Relaxed structures: P-6m2 WC(10-10) on Immm LiC(101)

9 cells of WC(10-10) on 5 of LiC(101), with [1-21-6] along [10-1]; the film is strained by +4.3% and +0.0% in the plane and −1.1% along its normal. The learned potential PET-MAD placed the film on the substrate, for up to three pairs of terminations. DFT then relaxed up to 6 Å on each side of the interface, with the rest of the substrate held and the rest of the film rigid, and the same atoms of each slab alone.

The interface (115 C, 70 Li and 45 W atoms), relaxed in r2SCAN+rVV10:
230
Lattice="-5.1382 3.8507 0 -9.7836 -7.7014 0 0 0 46.08" pbc="T T F"
Li -13.32 -5.049 7.001
Li -9.308 -5.049 7.001
Li -10.434 -1.198 7.001
Li -6.422 -1.198 7.001
Li -2.41 -1.198 7.001
C -11.271 -5.802 7.523
C -13.149 -2.948 7.525
C -9.137 -2.948 7.525
C -5.125 -2.948 7.525
C -12.398 -1.951 7.523
C -8.386 -1.951 7.523
C -4.374 -1.951 7.523
C -6.251 0.903 7.525
C -2.239 0.903 7.525
C -5.5 1.899 7.523
Li -9.948 -7.573 8.237
Li -11.074 -3.722 8.237
Li -7.062 -3.722 8.237
Li -8.188 0.128 8.237
Li -4.176 0.128 8.237
Li -12.918 -2.347 9.786
Li -8.906 -2.347 9.786
Li -4.894 -2.347 9.786
Li -6.02 1.503 9.786
Li -2.008 1.503 9.786
C -9.697 -6.984 10.511
C -11.573 -4.129 10.511
C -7.561 -4.129 10.511
C -10.823 -3.133 10.511
C -6.811 -3.133 10.511
C -8.688 -0.279 10.511
C -4.676 -0.279 10.511
C -0.664 -0.279 10.511
C -7.937 0.717 10.511
C -3.925 0.717 10.511
Li -13.485 -4.925 11.22
Li -9.473 -4.925 11.22
Li -10.599 -1.074 11.22
Li -6.587 -1.074 11.22
Li -2.575 -1.074 11.22
Li -11.321 -3.543 12.761
Li -7.309 -3.543 12.761
Li -8.435 0.308 12.761
Li -4.423 0.308 12.761
Li -0.411 0.308 12.761
C -9.973 -5.335 13.472
C -13.235 -4.333 13.472
C -9.223 -4.333 13.472
C -11.1 -1.484 13.472
C -7.087 -1.484 13.472
C -3.075 -1.484 13.472
C -10.349 -0.482 13.472
C -6.337 -0.482 13.472
C -2.325 -0.482 13.472
C -4.202 2.367 13.472
Li -7.875 -6.125 14.183
Li -9.002 -2.274 14.183
Li -4.989 -2.274 14.183
Li -6.116 1.577 14.183
Li -2.104 1.577 14.183
Li -9.722 -4.741 15.734
Li -10.848 -0.89 15.734
Li -6.836 -0.89 15.734
Li -2.824 -0.89 15.734
Li -3.95 2.96 15.734
C -8.374 -6.533 16.445
C -11.636 -5.531 16.445
C -7.624 -5.531 16.445
C -9.501 -2.682 16.445
C -5.489 -2.682 16.445
C -8.75 -1.68 16.445
C -4.738 -1.68 16.445
C -6.615 1.168 16.445
C -2.603 1.168 16.445
C -5.864 2.17 16.445
Li -11.415 -3.472 17.156
Li -7.403 -3.472 17.156
Li -8.529 0.378 17.156
Li -4.517 0.378 17.156
Li -0.505 0.378 17.156
Li -8.123 -5.939 18.707
Li -9.249 -2.089 18.707
Li -5.237 -2.089 18.707
Li -6.363 1.762 18.707
Li -2.351 1.762 18.707
C -10.037 -6.729 19.418
C -11.914 -3.88 19.418
C -7.902 -3.88 19.418
C -11.163 -2.879 19.418
C -7.151 -2.879 19.418
C -9.028 -0.03 19.418
C -5.016 -0.03 19.418
C -1.004 -0.03 19.418
C -8.277 0.972 19.418
C -4.265 0.972 19.418
Li -9.816 -4.671 20.128
Li -10.942 -0.82 20.128
Li -6.93 -0.82 20.128
Li -2.918 -0.82 20.128
Li -4.044 3.031 20.128
Li -10.532 -7.136 21.691
Li -11.661 -3.285 21.692
Li -7.651 -3.286 21.692
Li -8.775 0.565 21.69
Li -4.762 0.564 21.689
C -10.31 -5.078 22.416
C -13.57 -4.08 22.412
C -9.563 -4.076 22.42
C -5.547 -4.079 22.413
C -11.435 -1.229 22.411
C -7.425 -1.228 22.414
C -3.411 -1.229 22.414
C -6.674 -0.229 22.412
C -2.659 -0.231 22.412
C -4.533 2.619 22.411
Li -12.219 -5.873 23.125
Li -8.212 -5.872 23.126
Li -9.336 -2.021 23.132
Li -5.328 -2.018 23.118
Li -6.445 1.829 23.122
Li -14.043 -4.496 24.685
Li -10.057 -4.482 24.704
Li -6.05 -4.492 24.679
Li -7.165 -0.649 24.691
Li -3.143 -0.639 24.684
C -8.708 -6.28 25.411
C -11.964 -5.269 25.439
C -7.952 -5.285 25.399
C -5.836 -2.417 25.408
C -9.092 -1.42 25.423
C -5.078 -1.421 25.417
C -6.952 1.424 25.408
C -2.916 1.42 25.41
C -6.181 2.41 25.404
C -9.831 -2.431 25.451
Li -8.914 0.669 25.925
Li -10.613 -7.057 25.996
Li -7.777 -3.235 26.047
Li -4.858 0.659 26.008
Li -11.777 -3.177 26.096
C -7.966 -3.987 28.519
C -11.906 -2.748 28.511
C -3.689 1.098 28.548
C -10.713 -5.313 28.566
C -14.673 -4.016 28.553
C -5.213 -2.751 28.602
C -2.481 -1.457 28.605
C -9.168 -1.435 28.61
C -6.423 -0.174 28.593
W -8.741 -5.942 29.13
W -12.685 -4.657 29.135
W -6.025 -4.669 29.147
W -9.954 -3.385 29.138
W -7.202 -2.101 29.159
W -4.447 -0.805 29.152
W -8.391 0.473 29.165
W -1.694 0.47 29.156
W -5.631 1.757 29.153
C -12.09 -5.945 30.843
C -9.34 -4.663 30.832
C -13.285 -3.381 30.829
C -10.543 -2.097 30.842
C -6.6 -3.381 30.851
C -3.853 -2.095 30.864
C -7.794 -0.813 30.865
C -1.104 -0.808 30.855
C -5.048 0.475 30.855
W -10.116 -6.587 31.65
W -7.372 -5.305 31.649
W -11.315 -4.02 31.646
W -8.566 -2.739 31.653
W -5.824 -1.453 31.66
W -9.765 -0.171 31.656
W -3.081 -0.169 31.657
W -7.019 1.115 31.662
W -4.276 2.398 31.652
C -10.714 -5.305 33.322
C -14.656 -4.021 33.322
C -7.969 -4.021 33.322
C -11.911 -2.737 33.322
C -5.224 -2.737 33.322
C -9.166 -1.454 33.322
C -2.479 -1.454 33.322
C -6.421 -0.17 33.322
C -3.676 1.113 33.322
W -8.746 -5.945 34.141
W -12.688 -4.661 34.141
W -6.002 -4.662 34.141
W -9.943 -3.378 34.141
W -7.198 -2.094 34.141
W -4.453 -0.811 34.141
W -8.395 0.473 34.141
W -1.708 0.473 34.141
W -5.65 1.756 34.141
C -12.09 -5.946 35.804
C -9.345 -4.662 35.804
C -13.286 -3.379 35.804
C -6.6 -3.379 35.804
C -10.541 -2.095 35.804
C -3.855 -2.095 35.804
C -7.796 -0.812 35.804
C -1.109 -0.812 35.804
C -5.051 0.472 35.804
W -10.119 -6.586 36.645
W -7.374 -5.302 36.645
W -11.316 -4.019 36.645
W -8.571 -2.735 36.645
W -5.826 -1.452 36.645
W -9.767 -0.168 36.645
W -3.081 -0.168 36.645
W -7.022 1.115 36.645
W -4.277 2.399 36.645
C -10.722 -5.306 38.35
C -14.664 -4.022 38.35
C -7.977 -4.022 38.35
C -11.919 -2.739 38.35
C -5.232 -2.739 38.35
C -9.174 -1.455 38.35
C -2.487 -1.455 38.35
C -6.428 -0.172 38.35
C -3.683 1.112 38.35
W -8.751 -5.948 39.023
W -12.692 -4.665 39.023
W -6.006 -4.665 39.023
W -9.947 -3.381 39.023
W -7.202 -2.098 39.023
W -4.457 -0.814 39.023
W -8.399 0.469 39.023
W -1.712 0.469 39.023
W -5.654 1.753 39.023

The strained slab of P-6m2 WC(10-10) alone (45 C and 45 W atoms), relaxed in r2SCAN+rVV10:
90
Lattice="-5.1382 3.8507 0 -9.7836 -7.7014 0 0 0 24" pbc="T T F"
C -10.71 -5.305 6.778
C -14.651 -4.022 6.778
C -7.965 -4.022 6.779
C -11.906 -2.738 6.778
C -5.22 -2.738 6.779
C -9.161 -1.454 6.779
C -2.475 -1.454 6.779
C -6.416 -0.171 6.779
C -3.671 1.113 6.778
W -8.739 -5.947 7.348
W -12.681 -4.663 7.348
W -5.994 -4.663 7.348
W -9.936 -3.38 7.348
W -7.191 -2.096 7.348
W -4.446 -0.812 7.348
W -8.387 0.471 7.348
W -1.701 0.471 7.348
W -5.643 1.755 7.348
C -12.082 -5.947 9.049
C -9.338 -4.663 9.05
C -13.279 -3.38 9.05
C -6.593 -3.38 9.05
C -10.534 -2.096 9.05
C -3.847 -2.096 9.05
C -7.789 -0.813 9.05
C -1.102 -0.813 9.05
C -5.044 0.471 9.049
W -10.112 -6.588 9.854
W -7.367 -5.305 9.854
W -11.308 -4.021 9.854
W -8.563 -2.738 9.854
W -5.818 -1.454 9.854
W -9.76 -0.171 9.854
W -3.073 -0.171 9.854
W -7.015 1.113 9.854
W -4.27 2.397 9.854
C -10.709 -5.305 11.521
C -14.65 -4.022 11.521
C -7.964 -4.022 11.521
C -11.905 -2.738 11.521
C -5.219 -2.738 11.521
C -9.16 -1.455 11.521
C -2.474 -1.455 11.521
C -6.415 -0.171 11.521
C -3.67 1.113 11.521
W -8.741 -5.946 12.34
W -12.683 -4.662 12.34
W -5.996 -4.662 12.34
W -9.938 -3.379 12.34
W -7.193 -2.095 12.34
W -4.448 -0.811 12.34
W -8.389 0.472 12.34
W -1.703 0.472 12.34
W -5.644 1.756 12.34
C -12.084 -5.947 14.004
C -9.339 -4.663 14.004
C -13.281 -3.379 14.004
C -6.594 -3.379 14.004
C -10.536 -2.096 14.004
C -3.849 -2.096 14.004
C -7.791 -0.812 14.004
C -1.104 -0.812 14.004
C -5.046 0.471 14.004
W -10.114 -6.587 14.844
W -7.369 -5.303 14.844
W -11.31 -4.019 14.844
W -8.565 -2.736 14.844
W -5.82 -1.452 14.844
W -9.762 -0.169 14.844
W -3.075 -0.169 14.844
W -7.017 1.115 14.844
W -4.272 2.398 14.844
C -10.717 -5.306 16.55
C -14.658 -4.023 16.55
C -7.972 -4.023 16.55
C -11.913 -2.739 16.55
C -5.227 -2.739 16.55
C -9.168 -1.456 16.55
C -2.482 -1.456 16.55
C -6.423 -0.172 16.55
C -3.678 1.111 16.55
W -8.745 -5.949 17.222
W -12.687 -4.665 17.222
W -6 -4.665 17.222
W -9.942 -3.382 17.222
W -7.197 -2.098 17.222
W -4.452 -0.815 17.222
W -8.393 0.469 17.222
W -1.707 0.469 17.222
W -5.648 1.752 17.222
